Relaxed structures from a DFT study of an adlayer of NH on Si/Ti-terminated Ti5Si3(0001)

They can include metastable forms and reference structures, such as a clean host or a free molecule. Learned potentials proposed many of the starting structures, and made any amorphous part.

A slab (H6N6Si36Ti54, net moment 0.9 μB), relaxed in rev-vdW-DF2 with the first 48 atoms held:
102
Lattice="12.894 0 0 -6.447 11.1665 0 0 0 25" pbc="T T F"
Si 6.447 0.807 6
Si 2.525 1.458 6
Si 10.369 1.458 6
Ti 0 1.858 6
Ti 4.838 2.793 6
Ti 8.056 2.793 6
Si 0 4.529 6
Si 3.922 5.18 6
Si 8.972 5.18 6
Ti 6.447 5.58 6
Ti -1.609 6.515 6
Ti 1.609 6.515 6
Si 6.447 8.251 6
Si -2.525 8.902 6
Si 2.525 8.902 6
Ti 0 9.303 6
Ti -4.838 10.237 6
Ti 4.838 10.237 6
Ti 4.298 0 7.276
Ti 8.596 0 7.276
Ti -2.149 3.722 7.276
Ti 2.149 3.722 7.276
Ti -4.298 7.444 7.276
Ti 4.298 7.444 7.276
Ti 1.609 0.929 8.552
Ti 11.285 0.929 8.552
Ti 6.447 1.864 8.552
Si 3.922 2.264 8.552
Si 8.972 2.264 8.552
Si 0 2.915 8.552
Ti 4.838 4.651 8.552
Ti 8.056 4.651 8.552
Ti 0 5.586 8.552
Si -2.525 5.987 8.552
Si 2.525 5.987 8.552
Si 6.447 6.637 8.552
Ti -1.609 8.373 8.552
Ti 1.609 8.373 8.552
Ti 6.447 9.308 8.552
Si -3.922 9.709 8.552
Si 3.922 9.709 8.552
Si 0 10.36 8.552
Ti 4.298 0 9.829
Ti 8.596 0 9.829
Ti -2.149 3.722 9.829
Ti 2.149 3.722 9.829
Ti -4.298 7.444 9.829
Ti 4.298 7.444 9.829
Si 6.454 0.755 11.143
Si 2.532 1.462 11.09
Si 10.356 1.461 11.08
Ti -0.006 1.855 11.109
Ti 4.851 2.801 11.128
Ti 8.046 2.791 11.111
Si 0.002 4.523 11.091
Si 3.88 5.212 11.143
Si 9.002 5.197 11.119
Ti 6.44 5.572 11.11
Ti -1.589 6.527 11.059
Ti 1.579 6.541 11.052
Si 6.443 8.238 11.081
Si -2.53 8.907 11.093
Si 2.538 8.91 11.059
Ti 0.007 9.264 11.052
Ti -4.844 10.234 11.109
Ti 4.863 10.252 11.074
Ti -2.116 3.691 12.469
Ti 2.118 3.7 12.479
Ti -4.308 7.486 12.47
Ti 4.27 7.549 12.498
Ti 2.226 11.09 12.497
Ti -2.182 11.151 12.479
Ti 11.313 0.977 13.529
Ti -0.003 5.699 13.493
Si -2.62 5.931 13.519
Si 2.626 5.938 13.506
Ti -1.509 8.314 13.494
Ti 1.531 8.33 13.478
Ti 6.503 9.309 13.531
Si 0.01 10.47 13.506
Ti 1.544 0.89 13.569
Ti 6.433 1.94 13.569
Si 3.819 2.205 13.627
Si 9.041 2.201 13.594
Ti 4.897 4.601 13.569
Ti 7.974 4.604 13.552
Si 6.427 6.729 13.594
Si 0.013 3.024 13.677
Si -3.82 9.665 13.675
Si 4.002 9.755 13.749
N 0.031 7.458 14.495
N -0.078 1.547 14.725
N 7.859 2.899 14.732
N 6.44 5.356 14.732
N -5.144 10.323 14.726
N 5.021 2.898 14.75
H 0.023 7.438 15.528
H -0.064 1.537 15.751
H 4.995 2.884 15.774
H 7.9 2.875 15.755
H 6.44 5.403 15.755
H -5.142 10.34 15.751

A slab (H6N6Si36Ti54, net moment 1.1 μB), relaxed in rev-vdW-DF2 with the first 48 atoms held:
102
Lattice="12.894 0 0 -6.447 11.1665 0 0 0 25" pbc="T T F"
Si 6.447 0.807 6
Si 2.525 1.458 6
Si 10.369 1.458 6
Ti 0 1.858 6
Ti 4.838 2.793 6
Ti 8.056 2.793 6
Si 0 4.529 6
Si 3.922 5.18 6
Si 8.972 5.18 6
Ti 6.447 5.58 6
Ti -1.609 6.515 6
Ti 1.609 6.515 6
Si 6.447 8.251 6
Si -2.525 8.902 6
Si 2.525 8.902 6
Ti 0 9.303 6
Ti -4.838 10.237 6
Ti 4.838 10.237 6
Ti 4.298 0 7.276
Ti 8.596 0 7.276
Ti -2.149 3.722 7.276
Ti 2.149 3.722 7.276
Ti -4.298 7.444 7.276
Ti 4.298 7.444 7.276
Ti 1.609 0.929 8.552
Ti 11.285 0.929 8.552
Ti 6.447 1.864 8.552
Si 3.922 2.264 8.552
Si 8.972 2.264 8.552
Si 0 2.915 8.552
Ti 4.838 4.651 8.552
Ti 8.056 4.651 8.552
Ti 0 5.586 8.552
Si -2.525 5.987 8.552
Si 2.525 5.987 8.552
Si 6.447 6.637 8.552
Ti -1.609 8.373 8.552
Ti 1.609 8.373 8.552
Ti 6.447 9.308 8.552
Si -3.922 9.709 8.552
Si 3.922 9.709 8.552
Si 0 10.36 8.552
Ti 4.298 0 9.829
Ti 8.596 0 9.829
Ti -2.149 3.722 9.829
Ti 2.149 3.722 9.829
Ti -4.298 7.444 9.829
Ti 4.298 7.444 9.829
Ti -1.574 6.557 11.046
Si 6.447 0.759 11.123
Si 2.517 1.453 11.113
Si 10.36 1.468 11.114
Ti -0.009 1.884 11.123
Ti 4.84 2.784 11.119
Ti 8.052 2.796 11.126
Si 0.012 4.538 11.136
Si 3.909 5.192 11.091
Ti 6.466 5.565 11.127
Ti 1.61 6.536 11.054
Si 6.428 8.237 11.076
Si -2.563 8.927 11.114
Si 2.556 8.915 11.125
Ti -0.002 9.259 11.053
Ti -4.873 10.246 11.069
Ti 4.85 10.245 11.056
Si 9.04 5.201 11.167
Ti 2.178 3.721 12.439
Ti 4.303 7.415 12.484
Ti 8.517 7.492 12.457
Ti -2.173 11.165 12.486
Ti 2.165 11.155 12.481
Ti -2.042 3.704 12.56
Si -2.705 6 13.409
Ti 11.412 0.792 13.478
Ti -1.517 8.323 13.492
Ti 1.498 8.316 13.493
Ti 6.442 9.359 13.524
Si 3.832 9.624 13.529
Si -0.002 10.457 13.523
Ti 1.528 0.805 13.553
Ti 6.472 1.923 13.577
Si 3.827 2.198 13.639
Si 9.115 2.187 13.621
Ti 4.879 4.609 13.586
Ti 7.992 4.591 13.574
Ti -0.034 5.686 13.614
Si 2.583 5.933 13.579
Si -3.83 9.641 13.578
Si 0.193 2.863 13.681
Si 6.429 6.721 13.666
N -0.847 4.083 14.43
N -0.033 7.466 14.549
N 6.429 11.055 14.539
N 5.051 2.888 14.738
N 7.904 2.887 14.745
N 6.457 5.319 14.756
H -1.433 3.903 15.246
H 0.026 7.494 15.578
H 6.376 11.079 15.569
H 7.921 2.85 15.768
H 5.029 2.881 15.762
H 6.454 5.33 15.78

A slab (H6N6Si36Ti54, net moment 0.9 μB), relaxed in rev-vdW-DF2 with the first 48 atoms held:
102
Lattice="12.894 0 0 -6.447 11.1665 0 0 0 25" pbc="T T F"
Si 6.447 0.807 6
Si 2.525 1.458 6
Si 10.369 1.458 6
Ti 0 1.858 6
Ti 4.838 2.793 6
Ti 8.056 2.793 6
Si 0 4.529 6
Si 3.922 5.18 6
Si 8.972 5.18 6
Ti 6.447 5.58 6
Ti -1.609 6.515 6
Ti 1.609 6.515 6
Si 6.447 8.251 6
Si -2.525 8.902 6
Si 2.525 8.902 6
Ti 0 9.303 6
Ti -4.838 10.237 6
Ti 4.838 10.237 6
Ti 4.298 0 7.276
Ti 8.596 0 7.276
Ti -2.149 3.722 7.276
Ti 2.149 3.722 7.276
Ti -4.298 7.444 7.276
Ti 4.298 7.444 7.276
Ti 1.609 0.929 8.552
Ti 11.285 0.929 8.552
Ti 6.447 1.864 8.552
Si 3.922 2.264 8.552
Si 8.972 2.264 8.552
Si 0 2.915 8.552
Ti 4.838 4.651 8.552
Ti 8.056 4.651 8.552
Ti 0 5.586 8.552
Si -2.525 5.987 8.552
Si 2.525 5.987 8.552
Si 6.447 6.637 8.552
Ti -1.609 8.373 8.552
Ti 1.609 8.373 8.552
Ti 6.447 9.308 8.552
Si -3.922 9.709 8.552
Si 3.922 9.709 8.552
Si 0 10.36 8.552
Ti 4.298 0 9.829
Ti 8.596 0 9.829
Ti -2.149 3.722 9.829
Ti 2.149 3.722 9.829
Ti -4.298 7.444 9.829
Ti 4.298 7.444 9.829
Ti 8.006 2.797 11.033
Si 8.967 5.166 11.047
Ti 6.433 5.531 11.036
Si 6.444 0.769 11.107
Si 2.57 1.479 11.123
Ti -0.01 1.836 11.08
Ti 4.881 2.817 11.057
Si -0.011 4.524 11.12
Si 3.9 5.196 11.103
Ti -1.618 6.512 11.14
Ti 1.598 6.52 11.069
Si -2.542 8.898 11.089
Si 2.53 8.908 11.1
Ti -0.005 9.275 11.062
Ti -4.845 10.238 11.111
Ti 4.846 10.247 11.132
Si 10.317 1.506 11.164
Si 6.453 8.194 11.151
Ti 2.172 3.773 12.481
Ti -4.223 7.336 12.508
Ti 4.256 7.442 12.48
Ti -2.135 11.141 12.483
Ti 2.134 11.144 12.486
Ti -2.165 3.88 12.562
Ti 7.84 4.577 13.418
Ti 1.552 0.829 13.538
Ti 6.432 1.95 13.491
Si 3.809 2.191 13.51
Si 9.075 2.219 13.478
Si 0.073 2.924 13.477
Ti 4.915 4.597 13.501
Si 6.426 6.728 13.492
Ti 1.485 8.315 13.521
Ti -1.49 8.378 13.474
Ti 11.357 0.869 13.57
Ti 0.035 5.648 13.558
Si 2.602 5.959 13.622
Ti 6.431 9.358 13.581
Si -3.835 9.62 13.584
Si 3.806 9.643 13.642
Si 0.006 10.443 13.591
Si -2.718 6.051 13.937
N 6.41 3.655 14.529
N -1.565 4.846 14.494
N -0.082 7.404 14.508
N -0.013 1.656 14.717
N -5.028 10.305 14.731
N 5.024 10.334 14.75
H -1.77 4.242 15.292
H -0.075 7.399 15.54
H 6.456 3.689 15.559
H 0.069 1.78 15.73
H -4.965 10.288 15.753
H 4.993 10.323 15.774

A slab (H9N9Si36Ti54, net moment 1 μB), relaxed in rev-vdW-DF2 with the first 48 atoms held:
108
Lattice="12.894 0 0 -6.447 11.1665 0 0 0 25" pbc="T T F"
Si 6.447 0.807 6
Si 2.525 1.458 6
Si 10.369 1.458 6
Ti 0 1.858 6
Ti 4.838 2.793 6
Ti 8.056 2.793 6
Si 0 4.529 6
Si 3.922 5.18 6
Si 8.972 5.18 6
Ti 6.447 5.58 6
Ti -1.609 6.515 6
Ti 1.609 6.515 6
Si 6.447 8.251 6
Si -2.525 8.902 6
Si 2.525 8.902 6
Ti 0 9.303 6
Ti -4.838 10.237 6
Ti 4.838 10.237 6
Ti 4.298 0 7.276
Ti 8.596 0 7.276
Ti -2.149 3.722 7.276
Ti 2.149 3.722 7.276
Ti -4.298 7.444 7.276
Ti 4.298 7.444 7.276
Ti 1.609 0.929 8.552
Ti 11.285 0.929 8.552
Ti 6.447 1.864 8.552
Si 3.922 2.264 8.552
Si 8.972 2.264 8.552
Si 0 2.915 8.552
Ti 4.838 4.651 8.552
Ti 8.056 4.651 8.552
Ti 0 5.586 8.552
Si -2.525 5.987 8.552
Si 2.525 5.987 8.552
Si 6.447 6.637 8.552
Ti -1.609 8.373 8.552
Ti 1.609 8.373 8.552
Ti 6.447 9.308 8.552
Si -3.922 9.709 8.552
Si 3.922 9.709 8.552
Si 0 10.36 8.552
Ti 4.298 0 9.829
Ti 8.596 0 9.829
Ti -2.149 3.722 9.829
Ti 2.149 3.722 9.829
Ti -4.298 7.444 9.829
Ti 4.298 7.444 9.829
Ti 8.023 2.828 11.043
Si 8.99 5.196 11.047
Si 6.452 0.82 11.097
Si 2.518 1.457 11.078
Si 10.304 1.479 11.13
Ti -0.033 1.832 11.111
Ti 4.834 2.794 11.09
Si 0.015 4.512 11.073
Si 3.917 5.18 11.072
Ti 6.454 5.573 11.094
Ti -1.584 6.514 11.124
Ti 1.605 6.513 11.124
Si 6.44 8.247 11.09
Si -2.524 8.895 11.088
Si 2.529 8.911 11.099
Ti -4.835 10.232 11.109
Ti 4.825 10.259 11.123
Ti 0.006 9.335 11.168
Ti 4.33 0.017 12.427
Ti 2.159 3.702 12.445
Ti -2.115 3.766 12.416
Ti 8.499 0.002 12.543
Ti 4.292 7.411 12.453
Ti 8.608 7.408 12.453
Si 9.059 2.341 13.494
Ti 4.906 4.616 13.538
Ti 8.022 4.678 13.462
Ti 1.498 8.231 13.525
Ti 1.547 0.887 13.56
Ti 11.304 0.888 13.566
Ti 6.419 1.89 13.576
Si 3.819 2.21 13.632
Si -0.001 2.988 13.598
Ti 0.011 5.591 13.598
Si -2.621 5.896 13.642
Si 2.626 5.891 13.628
Si 6.436 6.729 13.611
Ti -1.627 8.25 13.568
Ti 6.414 9.366 13.564
Si 3.787 9.631 13.595
Si -3.845 9.657 13.581
Si -0.143 10.328 13.744
N 7.354 0.402 14.418
N -0.031 1.605 14.724
N 5.098 2.891 14.716
N 6.539 5.25 14.678
N -5.055 10.335 14.712
N 4.994 10.339 14.723
N -1.4 6.565 14.751
N 1.417 6.556 14.756
N 0.004 8.918 14.757
H 7.982 0.246 15.207
H -0.02 1.634 15.748
H 5.093 2.901 15.741
H 6.524 5.244 15.704
H -5.034 10.335 15.737
H 4.987 10.309 15.748
H -1.422 6.59 15.775
H 1.455 6.583 15.779
H -0.061 8.798 15.772

A slab (H9N9Si36Ti54, net moment 1 μB), relaxed in rev-vdW-DF2 with the first 48 atoms held:
108
Lattice="12.894 0 0 -6.447 11.1665 0 0 0 25" pbc="T T F"
Si 6.447 0.807 6
Si 2.525 1.458 6
Si 10.369 1.458 6
Ti 0 1.858 6
Ti 4.838 2.793 6
Ti 8.056 2.793 6
Si 0 4.529 6
Si 3.922 5.18 6
Si 8.972 5.18 6
Ti 6.447 5.58 6
Ti -1.609 6.515 6
Ti 1.609 6.515 6
Si 6.447 8.251 6
Si -2.525 8.902 6
Si 2.525 8.902 6
Ti 0 9.303 6
Ti -4.838 10.237 6
Ti 4.838 10.237 6
Ti 4.298 0 7.276
Ti 8.596 0 7.276
Ti -2.149 3.722 7.276
Ti 2.149 3.722 7.276
Ti -4.298 7.444 7.276
Ti 4.298 7.444 7.276
Ti 1.609 0.929 8.552
Ti 11.285 0.929 8.552
Ti 6.447 1.864 8.552
Si 3.922 2.264 8.552
Si 8.972 2.264 8.552
Si 0 2.915 8.552
Ti 4.838 4.651 8.552
Ti 8.056 4.651 8.552
Ti 0 5.586 8.552
Si -2.525 5.987 8.552
Si 2.525 5.987 8.552
Si 6.447 6.637 8.552
Ti -1.609 8.373 8.552
Ti 1.609 8.373 8.552
Ti 6.447 9.308 8.552
Si -3.922 9.709 8.552
Si 3.922 9.709 8.552
Si 0 10.36 8.552
Ti 4.298 0 9.829
Ti 8.596 0 9.829
Ti -2.149 3.722 9.829
Ti 2.149 3.722 9.829
Ti -4.298 7.444 9.829
Ti 4.298 7.444 9.829
Si 6.45 0.794 11.069
Si 2.516 1.451 11.089
Si 10.343 1.485 11.097
Ti 4.837 2.783 11.101
Ti 8.031 2.809 11.056
Si -0.005 4.532 11.138
Si 3.924 5.177 11.069
Si 9.003 5.175 11.077
Ti 6.465 5.56 11.099
Ti -1.601 6.523 11.116
Ti 1.61 6.521 11.108
Si 6.423 8.24 11.069
Si -2.536 8.914 11.066
Si 2.536 8.908 11.083
Ti 0.004 9.303 11.099
Ti -4.865 10.236 11.117
Ti 4.84 10.257 11.114
Ti -0.02 1.885 11.153
Ti 4.3 0.007 12.445
Ti 2.167 3.738 12.439
Ti 8.532 7.438 12.393
Ti 8.607 0.017 12.461
Ti 4.281 7.398 12.453
Ti -2.11 3.712 12.569
Ti 11.377 0.792 13.519
Ti 6.419 1.878 13.497
Ti 4.896 4.597 13.55
Ti 8.032 4.665 13.496
Ti -1.522 8.366 13.511
Ti 1.559 8.353 13.542
Ti 1.641 0.779 13.56
Si 3.838 2.224 13.614
Si 8.961 2.259 13.632
Si -2.682 6.035 13.563
Si 6.422 6.699 13.615
Ti 6.445 9.316 13.583
Si -3.809 9.595 13.585
Si 3.822 9.621 13.598
Si 0.014 10.466 13.596
Si 0.154 2.87 13.689
Ti -0.029 5.652 13.669
Si 2.604 5.923 13.667
N -0.955 4.051 14.344
N 0.013 1.458 14.718
N 5.151 2.851 14.701
N 6.546 5.25 14.701
N -1.498 6.693 14.726
N 1.389 6.662 14.747
N 0.003 9.07 14.704
N -5.018 10.255 14.731
N 5.034 10.273 14.737
H -1.53 3.912 15.177
H 0.066 1.363 15.736
H 5.131 2.866 15.726
H 6.519 5.264 15.726
H -1.586 6.704 15.747
H -0.004 9.067 15.728
H 1.369 6.721 15.77
H -4.973 10.266 15.755
H 4.98 10.288 15.76

A slab (H9N9Si36Ti54, net moment 1 μB), relaxed in rev-vdW-DF2 with the first 48 atoms held:
108
Lattice="12.894 0 0 -6.447 11.1665 0 0 0 25" pbc="T T F"
Si 6.447 0.807 6
Si 2.525 1.458 6
Si 10.369 1.458 6
Ti 0 1.858 6
Ti 4.838 2.793 6
Ti 8.056 2.793 6
Si 0 4.529 6
Si 3.922 5.18 6
Si 8.972 5.18 6
Ti 6.447 5.58 6
Ti -1.609 6.515 6
Ti 1.609 6.515 6
Si 6.447 8.251 6
Si -2.525 8.902 6
Si 2.525 8.902 6
Ti 0 9.303 6
Ti -4.838 10.237 6
Ti 4.838 10.237 6
Ti 4.298 0 7.276
Ti 8.596 0 7.276
Ti -2.149 3.722 7.276
Ti 2.149 3.722 7.276
Ti -4.298 7.444 7.276
Ti 4.298 7.444 7.276
Ti 1.609 0.929 8.552
Ti 11.285 0.929 8.552
Ti 6.447 1.864 8.552
Si 3.922 2.264 8.552
Si 8.972 2.264 8.552
Si 0 2.915 8.552
Ti 4.838 4.651 8.552
Ti 8.056 4.651 8.552
Ti 0 5.586 8.552
Si -2.525 5.987 8.552
Si 2.525 5.987 8.552
Si 6.447 6.637 8.552
Ti -1.609 8.373 8.552
Ti 1.609 8.373 8.552
Ti 6.447 9.308 8.552
Si -3.922 9.709 8.552
Si 3.922 9.709 8.552
Si 0 10.36 8.552
Ti 4.298 0 9.829
Ti 8.596 0 9.829
Ti -2.149 3.722 9.829
Ti 2.149 3.722 9.829
Ti -4.298 7.444 9.829
Ti 4.298 7.444 9.829
Si 6.452 0.8 11.084
Si 2.541 1.46 11.074
Si 10.36 1.472 11.096
Ti -0.004 1.841 11.076
Ti 4.863 2.804 11.11
Ti 8.056 2.803 11.102
Si -0.008 4.514 11.094
Si 3.925 5.188 11.077
Si 8.996 5.187 11.057
Ti 6.461 5.567 11.124
Ti -1.583 6.523 11.125
Ti 1.598 6.505 11.116
Si 6.443 8.238 11.097
Si -2.546 8.902 11.063
Si 2.521 8.902 11.069
Ti -0.013 9.303 11.102
Ti -4.84 10.232 11.113
Ti 4.834 10.24 11.13
Ti 2.173 3.763 12.438
Ti -2.149 11.142 12.447
Ti 2.157 11.15 12.447
Ti -2.128 3.805 12.505
Ti 4.253 7.447 12.453
Ti 8.595 7.399 12.466
Ti 1.583 0.849 13.537
Si 0.099 2.897 13.474
Ti 7.894 4.603 13.497
Ti 1.521 8.337 13.536
Ti -1.569 8.478 13.476
Ti 11.343 0.872 13.561
Ti 6.463 1.922 13.563
Si 3.837 2.204 13.592
Si 9.07 2.22 13.574
Ti 4.871 4.624 13.591
Ti 0.024 5.546 13.573
Si 6.417 6.748 13.6
Ti 6.425 9.357 13.574
Si -3.856 9.637 13.598
Si 3.814 9.648 13.641
Si 0.03 10.479 13.613
Si 2.614 5.955 13.652
Si -2.563 6.14 13.711
N -1.65 4.745 14.377
N -0.024 1.638 14.709
N 5.045 2.893 14.72
N 7.877 2.935 14.71
N 6.424 5.362 14.739
N 1.296 6.607 14.71
N -0.088 9.015 14.702
N -5.058 10.338 14.721
N 5.03 10.344 14.747
H -1.883 4.274 15.252
H 0.061 1.728 15.726
H 5.029 2.887 15.744
H 7.87 2.91 15.735
H 1.296 6.636 15.735
H -0.066 9.045 15.726
H -5.041 10.339 15.746
H 6.463 5.412 15.761
H 5.023 10.349 15.771

A slab (H9N9Si36Ti54, net moment 1.1 μB), relaxed in rev-vdW-DF2 with the first 48 atoms held:
108
Lattice="12.894 0 0 -6.447 11.1665 0 0 0 25" pbc="T T F"
Si 6.447 0.807 6
Si 2.525 1.458 6
Si 10.369 1.458 6
Ti 0 1.858 6
Ti 4.838 2.793 6
Ti 8.056 2.793 6
Si 0 4.529 6
Si 3.922 5.18 6
Si 8.972 5.18 6
Ti 6.447 5.58 6
Ti -1.609 6.515 6
Ti 1.609 6.515 6
Si 6.447 8.251 6
Si -2.525 8.902 6
Si 2.525 8.902 6
Ti 0 9.303 6
Ti -4.838 10.237 6
Ti 4.838 10.237 6
Ti 4.298 0 7.276
Ti 8.596 0 7.276
Ti -2.149 3.722 7.276
Ti 2.149 3.722 7.276
Ti -4.298 7.444 7.276
Ti 4.298 7.444 7.276
Ti 1.609 0.929 8.552
Ti 11.285 0.929 8.552
Ti 6.447 1.864 8.552
Si 3.922 2.264 8.552
Si 8.972 2.264 8.552
Si 0 2.915 8.552
Ti 4.838 4.651 8.552
Ti 8.056 4.651 8.552
Ti 0 5.586 8.552
Si -2.525 5.987 8.552
Si 2.525 5.987 8.552
Si 6.447 6.637 8.552
Ti -1.609 8.373 8.552
Ti 1.609 8.373 8.552
Ti 6.447 9.308 8.552
Si -3.922 9.709 8.552
Si 3.922 9.709 8.552
Si 0 10.36 8.552
Ti 4.298 0 9.829
Ti 8.596 0 9.829
Ti -2.149 3.722 9.829
Ti 2.149 3.722 9.829
Ti -4.298 7.444 9.829
Ti 4.298 7.444 9.829
Ti 8.022 2.826 11.03
Si 6.439 0.819 11.12
Si 2.52 1.462 11.069
Ti -0.027 1.84 11.092
Ti 4.826 2.798 11.105
Si 0.023 4.504 11.083
Si 3.914 5.174 11.091
Si 8.981 5.19 11.065
Ti 6.448 5.554 11.053
Ti -1.584 6.507 11.136
Ti 1.596 6.509 11.092
Si 6.451 8.21 11.115
Si -2.525 8.889 11.099
Si 2.533 8.919 11.089
Ti -4.843 10.223 11.118
Ti 4.859 10.253 11.124
Si 10.304 1.479 11.15
Ti 0.002 9.346 11.175
Ti -2.107 3.796 12.407
Ti 2.216 3.69 12.496
Ti -4.263 7.384 12.471
Ti 4.305 7.418 12.457
Ti 2.049 11.147 12.544
Ti -2.168 11.159 12.451
Si 9.155 2.289 13.402
Ti 1.428 0.772 13.48
Ti 6.542 1.977 13.544
Ti 4.894 4.62 13.508
Ti 7.944 4.58 13.474
Si 2.584 6.018 13.514
Si 6.455 6.73 13.54
Ti 1.452 8.268 13.49
Ti 11.329 0.868 13.56
Si 0.011 2.983 13.574
Ti -0.004 5.596 13.607
Ti -1.649 8.234 13.589
Ti 6.408 9.353 13.581
Si -3.857 9.623 13.6
Si 3.774 9.62 13.598
Si 3.898 2.086 13.663
Si -2.655 5.87 13.698
Si -0.164 10.323 13.735
N 7.315 0.404 14.412
N 3.353 3.602 14.388
N 6.398 3.712 14.506
N -0.012 1.608 14.719
N 1.422 6.508 14.746
N -5.056 10.288 14.746
N 4.974 10.327 14.733
N -1.414 6.548 14.777
N -0.015 8.907 14.753
H 7.926 0.221 15.209
H 2.823 3.65 15.26
H 6.409 3.759 15.536
H -0.014 1.628 15.743
H -1.422 6.579 15.801
H 1.575 6.594 15.754
H -0.072 8.792 15.768
H -4.976 10.298 15.767
H 4.95 10.286 15.757

A slab (H12N12Si36Ti54, net moment 1.4 μB), relaxed in rev-vdW-DF2 with the first 48 atoms held:
114
Lattice="12.894 0 0 -6.447 11.1665 0 0 0 25" pbc="T T F"
Si 6.447 0.807 6
Si 2.525 1.458 6
Si 10.369 1.458 6
Ti 0 1.858 6
Ti 4.838 2.793 6
Ti 8.056 2.793 6
Si 0 4.529 6
Si 3.922 5.18 6
Si 8.972 5.18 6
Ti 6.447 5.58 6
Ti -1.609 6.515 6
Ti 1.609 6.515 6
Si 6.447 8.251 6
Si -2.525 8.902 6
Si 2.525 8.902 6
Ti 0 9.303 6
Ti -4.838 10.237 6
Ti 4.838 10.237 6
Ti 4.298 0 7.276
Ti 8.596 0 7.276
Ti -2.149 3.722 7.276
Ti 2.149 3.722 7.276
Ti -4.298 7.444 7.276
Ti 4.298 7.444 7.276
Ti 1.609 0.929 8.552
Ti 11.285 0.929 8.552
Ti 6.447 1.864 8.552
Si 3.922 2.264 8.552
Si 8.972 2.264 8.552
Si 0 2.915 8.552
Ti 4.838 4.651 8.552
Ti 8.056 4.651 8.552
Ti 0 5.586 8.552
Si -2.525 5.987 8.552
Si 2.525 5.987 8.552
Si 6.447 6.637 8.552
Ti -1.609 8.373 8.552
Ti 1.609 8.373 8.552
Ti 6.447 9.308 8.552
Si -3.922 9.709 8.552
Si 3.922 9.709 8.552
Si 0 10.36 8.552
Ti 4.298 0 9.829
Ti 8.596 0 9.829
Ti -2.149 3.722 9.829
Ti 2.149 3.722 9.829
Ti -4.298 7.444 9.829
Ti 4.298 7.444 9.829
Si 6.444 0.809 11.078
Si 2.496 1.44 11.127
Si 10.372 1.46 11.078
Ti -0.015 1.914 11.121
Ti 4.798 2.752 11.12
Ti 8.078 2.792 11.106
Si -0.002 4.564 11.127
Si 3.952 5.164 11.127
Si 9.032 5.163 11.074
Ti 6.487 5.523 11.121
Ti 1.665 6.5 11.122
Ti -1.58 6.578 11.121
Si 6.402 8.207 11.074
Si 2.525 8.898 11.079
Si -2.541 8.963 11.073
Ti -0.011 9.322 11.105
Ti -4.906 10.231 11.121
Ti 4.825 10.218 11.105
Ti -4.298 7.444 12.271
Ti 8.596 0 12.412
Ti 2.148 3.723 12.438
Ti 4.248 0.096 12.532
Ti -2.04 3.717 12.532
Ti 4.24 7.354 12.532
Ti 11.368 0.746 13.477
Ti 6.564 2.027 13.477
Ti 8.057 4.596 13.547
Si -2.724 6.041 13.516
Si 6.594 6.783 13.516
Ti -1.561 8.402 13.547
Ti 1.41 8.393 13.477
Ti 6.398 9.335 13.547
Si -3.87 9.508 13.517
Si 9.141 2.171 13.579
Si 3.757 9.61 13.58
Si -0.003 10.553 13.579
Ti 1.61 0.732 13.651
Si 3.896 2.428 13.727
Si 0.154 2.856 13.728
Ti 5.007 4.751 13.651
Ti -0.171 5.683 13.651
Si 2.397 5.883 13.728
N 3.435 0.871 14.371
N -0.963 4.034 14.372
N 3.975 6.262 14.371
N -0.03 1.415 14.72
N 7.992 2.934 14.726
N 5.236 2.988 14.719
N 6.613 5.473 14.74
N -1.6 6.713 14.74
N 1.241 6.763 14.72
N -0.09 9.177 14.726
N -5.013 10.147 14.741
N 4.992 10.223 14.726
H 3.882 0.436 15.181
H -1.563 3.863 15.182
H 4.127 6.866 15.182
H 0.015 1.259 15.731
H 7.965 2.841 15.745
H 5.347 3.106 15.73
H 1.083 6.801 15.731
H 0.004 9.2 15.745
H 4.925 10.293 15.746
H 6.634 5.605 15.757
H -1.724 6.665 15.757
H -4.909 10.062 15.757
